Relaxed crystal structures

ScCrC2 (P63/mmc), no spin, relaxed in r2SCAN:
{"group": "P6_3/mmc", "cell": {"a": 3.237, "c": 9.019}, "sites": [["Sc", "2a", 0, 0, 0], ["Cr", "2d", "1/3", "2/3", 0.75], ["C", "4f", "1/3", "2/3", 0.1655]]}

YNbC2 (P63/mmc), no spin, relaxed in r2SCAN:
{"group": "P6_3/mmc", "cell": {"a": 3.526, "c": 10.019}, "sites": [["Y", "2a", 0, 0, 0], ["Nb", "2d", "1/3", "2/3", 0.75], ["C", "4f", "1/3", "2/3", 0.1661]]}

YNbC2 (P63/mmc), relaxed in r2SCAN:
{"group": "P6_3/mmc", "cell": {"a": 3.526, "c": 10.019}, "sites": [["Y", "2a", 0, 0, 0], ["Nb", "2d", "1/3", "2/3", 0.75], ["C", "4f", "1/3", "2/3", 0.1661]]}

YNbC2 (Pnma), no spin, relaxed in r2SCAN:
{"group": "Pnma", "cell": {"a": 5.75, "b": 3.503, "c": 11.085}, "sites": [["Y", "4c", 0.086, 0.25, 0.14], ["Nb", "4c", 0.4037, 0.25, 0.893], ["C", "4c", 0.1478, 0.25, 0.7524], ["C", "4c", 0.7215, 0.25, 0.0177]]}
